Relaxed point defects in CaF2 (Pnma)

Each is one defect in a periodic cell, named by the atoms that it adds and removes. Nearby atoms may have rearranged, and its site needn't be the most stable one. Unless it was free, the lattice is the bulk crystal's, which may come from another functional.

One interstitial Co atom (Ca24CoF48, charge +1, atomic moments summing to 2 μB), relaxed in r2SCAN:
73
Lattice="5.9267 3.5631 6.9722 5.9267 -3.5631 -6.9722 0 7.1261 -6.9722" pbc="T T T"
F 6.037 2.794 -11.609
Ca 4.279 4.403 -11.245
Ca 7.46 2.645 -9.685
F 5.872 4.432 -9.41
F 5.767 0.917 -9.293
F 2.916 4.447 -8.083
F 8.844 4.464 -8.124
Ca 4.881 5.952 -8.108
Ca 10.412 6.229 -7.771
Ca 4.458 2.606 -7.736
F 6.683 -0.876 -7.47
F 6.796 2.689 -7.514
F 6.97 6.19 -7.486
F 0.998 6.38 -7.363
Co 2.968 7.117 -6.981
F 5.178 4.418 -6.492
F 5.065 0.852 -6.448
Ca 7.403 0.935 -6.226
Ca 1.504 4.369 -6.169
Ca 7.482 4.415 -6.17
Ca 6.978 -2.412 -5.853
F 3.11 2.636 -5.824
F 9.06 2.686 -5.819
F 9.061 6.229 -5.756
F 3.217 5.954 -5.557
F 6.094 2.625 -4.669
F 6.084 6.259 -4.664
F 5.988 -0.89 -4.55
Ca 4.4 0.897 -4.277
Ca 4.49 4.432 -4.282
Ca 10.372 4.471 -4.268
Ca 4.498 7.979 -4.248
F 2.058 0.892 -4.041
F 8.074 0.878 -4.048
F 2.081 4.414 -3.969
F 8.045 4.434 -3.984
F 2.207 8.007 -3.969
F 7.962 7.995 -3.972
F 3.727 -0.903 -3.022
F 3.853 2.691 -3.021
F 9.743 2.67 -3.006
F 3.877 6.212 -2.949
F 9.714 6.226 -2.942
Ca 7.583 -0.863 -2.717
Ca 7.416 2.634 -2.723
Ca 1.444 2.672 -2.709
Ca 7.407 6.192 -2.693
F 5.823 0.748 -2.354
F 5.826 4.416 -2.329
F 5.815 8.082 -2.251
F 2.718 1.151 -1.435
F 8.727 0.873 -1.236
F 8.728 4.419 -1.171
F 2.824 4.469 -1.167
Ca 4.431 2.736 -0.822
Ca 10.306 2.69 -0.82
Ca 4.472 6.261 -0.763
F 6.716 2.602 -0.536
F 6.783 6.218 -0.515
F 4.937 0.725 0.372
F 10.817 0.915 0.495
F 5.078 4.449 0.497
F 5.146 8.064 0.517
Ca 7.388 4.406 0.746
Ca 7.377 0.873 0.78
F 8.944 2.639 1.133
F 3.019 2.657 1.092
F 6.046 2.586 2.232
F 6.034 6.251 2.311
Ca 4.454 4.475 2.674
F 3.899 2.671 3.954
Ca 7.363 2.688 4.229
F 5.778 4.408 4.646

One interstitial Co atom (Ca24CoF48, charge -1), loosely relaxed in r2SCAN:
73
Lattice="5.9267 3.5631 6.9722 5.9267 -3.5631 -6.9722 0 7.1261 -6.9722" pbc="T T T"
F 6.051 2.753 -11.622
Ca 4.37 4.432 -11.181
F 8.064 4.434 -10.931
Ca 7.474 2.633 -9.674
F 5.781 0.898 -9.289
F 5.843 4.454 -9.345
F 2.844 4.269 -8.248
F 8.805 4.347 -8.095
Ca 4.839 6.13 -7.962
Ca 4.465 2.64 -7.756
Ca 10.218 6.195 -7.731
F 6.793 2.668 -7.506
F 7.07 6.201 -7.508
F 6.701 -0.848 -7.436
Co 2.985 7.119 -6.947
F 5.164 4.414 -6.513
F 5.088 0.9 -6.445
Ca 1.569 4.611 -6.308
Ca 7.413 0.927 -6.197
Ca 7.428 4.417 -6.132
F 9.038 2.648 -5.825
F 3.149 2.703 -5.805
F 9.04 6.182 -5.728
F 3.413 6.039 -5.481
F 6.096 2.67 -4.657
F 6.023 -0.9 -4.607
F 6.147 6.129 -4.649
Ca 4.398 0.922 -4.281
Ca 4.488 4.423 -4.262
Ca 10.406 4.422 -4.285
Ca 4.465 7.95 -4.333
F 2.11 0.933 -4.024
F 8.014 0.934 -3.987
F 2.054 4.427 -4.031
F 8.092 4.429 -3.97
F 8.034 8.051 -3.999
F 3.801 -0.873 -3.019
F 9.712 2.691 -3
F 9.786 6.19 -2.994
F 3.892 2.685 -2.943
F 3.834 6.187 -2.937
Ca 7.497 -0.869 -2.777
Ca 1.467 2.691 -2.7
Ca 7.398 2.696 -2.684
Ca 7.449 6.241 -2.691
F 5.818 7.93 -2.379
F 5.824 0.802 -2.336
F 5.865 4.5 -2.336
F 2.552 1.085 -1.444
F 8.743 0.959 -1.241
F 2.802 4.41 -1.168
F 8.765 4.481 -1.149
Ca 10.363 2.711 -0.834
Ca 4.516 6.218 -0.795
Ca 4.387 2.553 -0.677
F 6.457 9.82 -0.581
F 6.779 2.703 -0.52
F 6.802 6.272 -0.475
F 5.385 0.868 0.547
F 10.723 0.925 0.528
F 5.078 4.433 0.474
F 5.091 7.999 0.527
Ca 7.555 0.941 0.76
Ca 7.365 4.494 0.795
Ca 1.101 0.986 0.966
F 8.996 2.786 1.132
F 3.111 2.862 1.262
F 6.007 6.178 2.34
F 6.051 2.739 2.37
Ca 4.424 4.441 2.689
F 3.833 2.638 3.998
Ca 7.402 2.737 4.333
F 5.734 4.561 4.635

One interstitial Co atom (Ca24CoF48, charge -3), loosely relaxed in r2SCAN:
73
Lattice="5.9267 3.5631 6.9722 5.9267 -3.5631 -6.9722 0 7.1261 -6.9722" pbc="T T T"
F 5.939 2.534 -11.657
Ca 4.393 4.37 -11.37
F 7.711 4.345 -11.015
Ca 7.385 2.649 -9.66
F 5.719 0.929 -9.334
F 5.611 4.374 -9.315
F 2.804 4.436 -8.214
F 8.729 4.23 -8.099
Ca 10.303 6.214 -7.899
Ca 4.403 2.69 -7.82
Ca 4.407 6.225 -7.813
F 6.798 6.188 -7.609
F 6.715 -0.792 -7.526
F 6.668 2.711 -7.511
F 5.011 0.961 -6.503
F 5.04 4.469 -6.53
Ca 7.439 0.925 -6.244
Ca 1.389 4.448 -6.213
Ca 7.361 4.455 -6.236
F 3.024 6.099 -5.945
F 8.991 6.214 -5.885
F 3.108 2.705 -5.804
F 8.999 2.756 -5.831
F 5.741 -0.88 -4.761
F 6.104 6.142 -4.743
F 5.93 2.769 -4.648
Ca 10.298 4.384 -4.364
Ca 4.36 0.964 -4.316
Ca 4.379 4.497 -4.324
Ca 4.532 8.112 -4.275
F 2.083 0.962 -4.005
F 7.79 0.983 -3.976
F 7.988 4.44 -4.049
F 2.083 4.478 -4.041
F 8.042 7.94 -4.036
F 3.828 -0.943 -3.069
F 3.718 6.278 -3.131
F 9.587 2.717 -3.028
F 9.693 6.177 -3.049
Ca 7.009 -0.922 -2.918
F 3.791 2.732 -2.92
F 9.087 -0.909 -2.748
Ca 7.289 2.709 -2.725
Ca 1.48 2.761 -2.703
Ca 7.411 6.177 -2.726
F 5.644 0.852 -2.368
F 5.762 4.57 -2.396
F 5.757 7.577 -2.264
F 2.752 0.735 -1.341
F 2.732 4.612 -1.311
F 8.732 4.47 -1.196
F 8.774 1.073 -1.096
Ca 10.392 2.703 -0.85
Ca 4.477 6.205 -0.903
F 6.695 2.69 -0.62
F 6.712 9.717 -0.637
Ca 4.289 2.668 -0.483
F 6.879 6.196 -0.484
F 5.168 0.741 0.445
F 10.977 0.829 0.419
F 5.032 8.001 0.411
F 5.166 4.58 0.499
Ca 1.487 0.873 0.631
Ca 7.408 0.903 0.691
Ca 7.408 4.385 0.753
F 9.071 2.701 1.131
Co 2.869 2.62 1.739
F 6.503 2.613 1.895
F 6.067 6.363 2.298
Ca 4.404 4.419 2.744
F 5.39 2.697 3.978
Ca 7.498 2.659 4.192
F 5.718 4.92 4.686

One interstitial Co atom (Ca24CoF48, charge -2, atomic moments summing to 1.1 μB), loosely relaxed in r2SCAN:
73
Lattice="5.9267 3.5631 6.9722 5.9267 -3.5631 -6.9722 0 7.1261 -6.9722" pbc="T T T"
F 5.968 2.574 -11.678
Ca 4.422 4.398 -11.36
F 7.656 4.473 -11.076
Ca 7.399 2.714 -9.703
F 5.739 0.946 -9.331
F 5.639 4.397 -9.309
F 2.781 4.395 -8.219
F 8.74 4.26 -8.112
Ca 10.286 6.19 -7.917
Ca 4.423 2.682 -7.828
Ca 4.405 6.194 -7.783
F 6.794 6.186 -7.606
F 6.746 -0.818 -7.499
F 6.702 2.703 -7.527
F 5.036 0.97 -6.512
F 5.04 4.445 -6.526
Ca 7.397 0.922 -6.245
Ca 1.378 4.403 -6.221
Ca 7.363 4.452 -6.237
F 2.993 6.068 -5.963
F 9 6.203 -5.901
F 3.089 2.674 -5.801
F 8.982 2.708 -5.826
F 5.769 -0.811 -4.758
F 5.93 2.776 -4.659
F 6.097 6.148 -4.738
Ca 10.307 4.426 -4.365
Ca 4.33 0.981 -4.337
Ca 4.362 4.506 -4.332
Ca 4.739 8.098 -4.277
F 7.991 4.469 -4.058
F 2.039 0.935 -3.983
F 7.808 1.016 -3.989
F 2.062 4.489 -4.042
F 8.062 7.913 -4.039
F 3.721 6.329 -3.16
F 3.866 -0.929 -3.052
F 9.579 2.777 -3.012
F 9.723 6.194 -3.05
Ca 6.982 -0.839 -2.88
F 3.759 2.736 -2.947
F 9.1 -0.888 -2.841
Ca 7.295 2.748 -2.746
Ca 1.456 2.772 -2.706
Ca 7.442 6.168 -2.682
F 5.622 0.942 -2.351
F 5.727 4.551 -2.379
F 5.788 7.591 -2.25
F 2.775 0.731 -1.317
F 2.763 4.574 -1.281
F 8.712 4.504 -1.184
F 8.781 1.055 -1.133
Ca 4.461 6.183 -0.883
Ca 10.379 2.723 -0.826
Ca 4.349 2.614 -0.638
F 6.708 2.691 -0.624
F 6.703 9.688 -0.642
F 6.805 6.148 -0.458
F 5.176 0.74 0.413
F 10.968 0.831 0.416
F 5.021 7.99 0.422
F 5.061 4.485 0.544
Ca 1.442 0.8 0.58
Ca 7.445 0.874 0.669
Ca 7.354 4.363 0.783
F 9.07 2.717 1.145
Co 2.894 2.46 1.858
F 6.491 2.523 1.913
F 6.025 6.321 2.303
Ca 4.398 4.488 2.833
F 5.413 2.753 3.977
Ca 7.538 2.608 4.207
F 5.67 4.975 4.707

One interstitial Co atom (Ca24CoF48, atomic moments summing to 1 μB), loosely relaxed in r2SCAN:
73
Lattice="5.9267 3.5631 6.9722 5.9267 -3.5631 -6.9722 0 7.1261 -6.9722" pbc="T T T"
F 6.063 2.774 -11.619
Ca 4.316 4.385 -11.263
F 8.096 4.455 -10.887
Ca 7.461 2.622 -9.691
F 5.831 4.418 -9.385
F 5.763 0.914 -9.296
F 2.878 4.311 -8.19
F 8.843 4.445 -8.092
Ca 4.789 5.993 -8.051
Ca 4.471 2.601 -7.767
Ca 10.418 6.218 -7.77
F 6.697 -0.849 -7.466
F 6.805 2.676 -7.517
F 6.946 6.189 -7.482
F 0.896 6.326 -7.443
Co 2.969 7.117 -6.981
F 5.163 4.389 -6.497
F 5.055 0.864 -6.445
Ca 7.39 0.939 -6.197
Ca 7.458 4.422 -6.171
Ca 1.561 4.456 -6.23
Ca 7.071 -2.453 -5.912
F 3.116 2.661 -5.837
F 9.056 2.679 -5.817
F 9.065 6.218 -5.778
F 3.302 5.979 -5.495
F 6.097 2.628 -4.666
F 6.105 6.232 -4.652
F 6.03 -0.878 -4.578
Ca 4.401 0.918 -4.27
Ca 4.495 4.437 -4.272
Ca 10.387 4.432 -4.289
Ca 4.461 7.956 -4.271
F 2.082 0.903 -4.065
F 8.041 0.914 -4.001
F 2.059 4.401 -3.995
F 8.059 4.436 -3.993
F 7.992 8.01 -3.995
F 3.765 -0.914 -3.076
F 3.874 2.703 -2.995
F 9.729 2.668 -2.998
F 9.746 6.19 -2.99
F 3.853 6.202 -2.926
Ca 7.544 -0.843 -2.7
Ca 1.439 2.666 -2.717
Ca 7.401 2.672 -2.701
Ca 7.434 6.222 -2.689
F 5.798 0.767 -2.344
F 5.854 4.47 -2.345
F 5.816 8.045 -2.294
F 2.633 1.126 -1.494
F 8.722 0.886 -1.214
F 2.818 4.443 -1.153
F 8.733 4.425 -1.173
Ca 4.374 2.648 -0.76
Ca 10.33 2.681 -0.819
Ca 4.487 6.243 -0.769
F 6.703 2.629 -0.537
F 6.787 6.233 -0.498
F 5.041 0.779 0.453
F 10.842 0.914 0.491
F 5.073 4.436 0.48
F 5.157 8.039 0.519
Ca 7.373 4.425 0.749
Ca 7.37 0.886 0.777
F 8.944 2.658 1.1
F 3.057 2.794 1.2
F 6.046 2.624 2.277
F 6.007 6.198 2.325
Ca 4.426 4.445 2.671
F 3.868 2.657 3.976
Ca 7.401 2.713 4.253
F 5.756 4.434 4.632

One interstitial Co atom (Ca24CoF48, charge +2, atomic moments summing to 3 μB), relaxed in r2SCAN:
73
Lattice="5.9267 3.5631 6.9722 5.9267 -3.5631 -6.9722 0 7.1261 -6.9722" pbc="T T T"
F 5.998 2.755 -11.558
Ca 4.19 4.347 -11.252
F 8.111 4.465 -10.827
Ca 7.481 2.635 -9.654
F 5.823 4.339 -9.435
F 5.749 0.931 -9.248
Ca 4.979 5.97 -8.266
F 8.869 4.477 -8.109
F 2.894 5.091 -7.902
Ca 10.417 6.233 -7.77
Ca 4.504 2.589 -7.731
F 6.808 2.702 -7.501
F 7.014 6.193 -7.507
F 6.714 -0.937 -7.41
F 1.035 6.539 -7.209
Co 2.964 7.115 -6.979
F 5.051 0.84 -6.457
F 5.143 4.478 -6.546
Ca 7.355 0.955 -6.23
Ca 7.473 4.423 -6.168
Ca 1.45 4.392 -6.089
F 3.111 2.717 -5.878
F 9.052 2.71 -5.812
Ca 6.877 -2.429 -5.693
F 9.045 6.233 -5.712
F 3.132 6.126 -5.405
F 6.108 2.609 -4.71
F 6.036 6.253 -4.691
F 6.021 -0.813 -4.511
Ca 4.374 0.904 -4.305
Ca 4.47 4.432 -4.313
F 8.192 0.814 -4.152
Ca 10.339 4.503 -4.225
Ca 4.473 7.965 -4.222
F 2.01 0.917 -4.096
F 8.027 4.429 -3.983
F 2.099 4.415 -3.934
F 7.902 7.974 -3.946
F 3.741 -0.922 -3.127
F 3.832 2.688 -3.052
F 9.754 2.674 -3.003
F 3.918 6.188 -2.888
Ca 7.443 2.602 -2.761
F 9.588 6.287 -2.836
Ca 7.667 -0.805 -2.703
Ca 1.46 2.672 -2.673
Ca 7.287 6.139 -2.735
F 5.86 0.787 -2.4
F 5.817 4.348 -2.332
F 5.827 8.136 -2.201
F 2.795 0.981 -1.578
F 8.737 0.873 -1.274
F 8.731 4.394 -1.174
F 2.817 4.385 -1.111
Ca 4.48 2.712 -0.897
Ca 10.31 2.682 -0.818
Ca 4.462 6.275 -0.699
F 6.718 2.568 -0.555
F 6.808 6.263 -0.525
F 4.893 0.565 0.222
F 10.769 0.913 0.522
F 5.047 4.405 0.511
F 5.138 8.1 0.542
Ca 7.395 4.394 0.686
Ca 7.367 0.872 0.786
F 3.037 2.011 0.919
F 8.915 2.63 1.124
F 6.027 2.531 2.188
F 6.038 6.321 2.32
Ca 4.569 4.529 2.72
F 3.954 2.694 3.933
Ca 7.381 2.702 4.208
F 5.819 4.415 4.678

One interstitial Co atom (Ca24CoF48, charge +4, atomic moments summing to 1 μB), loosely relaxed in r2SCAN:
73
Lattice="5.9267 3.5631 6.9722 5.9267 -3.5631 -6.9722 0 7.1261 -6.9722" pbc="T T T"
F 6.028 2.676 -11.593
Ca 4.079 4.273 -11.3
F 5.904 4.382 -9.7
Ca 7.515 2.663 -9.637
F 5.766 0.936 -9.226
Ca 5.06 5.906 -8.437
F 8.847 4.474 -8.149
F 2.929 5.475 -7.784
Ca 10.36 6.222 -7.766
Ca 4.5 2.493 -7.713
F 6.775 2.743 -7.518
F 7.001 6.203 -7.527
F 6.773 -0.964 -7.325
F 1.191 6.776 -7.102
Co 2.956 7.116 -6.981
F 5.058 4.489 -6.64
F 5.028 0.793 -6.444
Ca 7.308 1.016 -6.195
Ca 7.436 4.44 -6.156
Ca 1.351 4.317 -5.988
F 3.101 2.74 -5.882
F 9.035 2.752 -5.799
F 9.011 6.221 -5.719
Ca 6.78 -2.384 -5.481
F 3.051 6.261 -5.456
F 6.082 2.623 -4.729
F 5.997 6.203 -4.729
F 6.113 -0.611 -4.477
Ca 4.354 0.906 -4.306
Ca 4.486 4.365 -4.329
F 8.267 0.828 -4.176
Ca 10.31 4.508 -4.207
F 1.978 0.959 -4.094
Ca 4.57 7.941 -4.067
F 8.021 4.428 -3.979
F 2.171 4.471 -3.936
F 7.816 7.917 -3.939
F 2.304 8.069 -3.838
F 3.694 -0.977 -3.185
F 3.752 2.647 -3.03
F 9.78 2.684 -2.983
F 3.967 6.14 -2.881
Ca 7.479 2.59 -2.768
F 9.556 6.336 -2.771
Ca 7.743 -0.746 -2.699
Ca 7.249 6.073 -2.72
Ca 1.434 2.746 -2.643
F 5.82 0.83 -2.361
F 5.812 4.271 -2.342
F 5.868 8.199 -2.122
F 2.883 0.824 -1.547
F 8.757 0.868 -1.27
F 8.728 4.357 -1.186
F 2.812 4.37 -1.068
Ca 4.562 2.791 -0.979
Ca 10.338 2.642 -0.813
Ca 4.434 6.28 -0.658
F 6.731 2.53 -0.547
F 6.8 6.258 -0.517
F 4.727 0.339 0.125
F 10.784 0.871 0.533
F 5.055 4.401 0.523
F 5.111 8.125 0.535
Ca 7.413 4.367 0.663
Ca 7.399 0.856 0.767
F 2.968 1.63 0.774
F 8.918 2.586 1.156
F 6.004 2.472 2.117
F 6.046 6.393 2.342
Ca 4.615 4.587 2.729
F 4.027 2.736 3.926
Ca 7.319 2.721 4.062
F 5.868 4.441 4.714
